Crystal record: Fr2Na3I2Br3 (C2/m)

This crystal was derived from Fr2Li3I5 (C2/m; itself a constructed crystal) by replacing 60% of the I by Br in an ordered pattern, then replacing Li by Na.

How was it computed?
We optimised the atoms and lattice with plane-wave r2SCAN in our DFT code, keeping the symmetry. For comparison we relaxed it with the hybrid HSE06 (our DFT code) and PBEsol (our DFT code).

Computing times, on virtual CPUs of a shared AMD EPYC server
Method | k-points | One run
r2SCAN (our DFT code) | 6×6×6 | 1.7 min on 2 CPUs
PBEsol (our DFT code) | 6×6×6 | 78 s on 2 CPUs
r2SCAN+SOC (our DFT code) | 6×6×6 | 2.6 min on 6 CPUs
DD-PBE0 (VASP) | 3×3×3 | not given
HSE06 (our DFT code) | 4×4×4 | 72 s on 6 CPUs
One run is the wall time to compute the 10-atom cell from scratch, at fixed geometry with those k-points, plus any analysis of its bands, orbitals and charges, which differs between methods. One run of DD-PBE0 (VASP) leaves out the run for its permittivity. Semilocal runs correct the energies, forces and stresses of HSE06 (our DFT code) for a coarse k-mesh, and a single run's time leaves them out.

An atom moved by 0.9 Å as the cell relaxed, so its bonds may not be those that it was built with. The cell's proportions changed by 25% as it relaxed. Spin-orbit coupling is left out of the properties listed below, though the crystal holds I. The formation energy's elemental references include the Br2 molecule and the I2 molecule. The HSE06 k-mesh is coarse, which can put its gap about 0.05 eV off.

What does the calculation predict?
Property | r2SCAN | HSE06 | PBEsol
Band gap (eV) | 4.16 | 4.55 | 3.50
Formation energy (eV/atom) | −1.819 | −1.678 | −1.612
Volume per atom (Å³) | 39.63 | 40.32 | 38.13
Mean static permittivity | 6.7 | n/a | 6.9

In r2SCAN the gap is direct; the valence edge is mainly I p and Br p. The hybrid DD-PBE0 in the program VASP disagrees on the band gap, giving 5.99 eV.

What is known of its stability?
At 0 K, r2SCAN finds no imaginary vibration at the zone centre.

Where are the atoms?
The crystal is monoclinic (C2/m). Its primitive cell in POSCAR format:
Fr2Na3I2Br3
1.0
0 -4.9088 0
-8.2791 2.4544 0.8719
-2.6762 2.4544 -9.4705
Na Br I Fr
3 3 2 2
Direct
0 0 0
0.6018 0.8364 0.3672
0.3982 0.1636 0.6328
0.5 0.5 0.5
0.5769 0.2397 0.914
0.4231 0.7603 0.086
0.8135 0.9393 0.6877
0.1865 0.0607 0.3123
0.832 0.4358 0.2281
0.168 0.5642 0.7719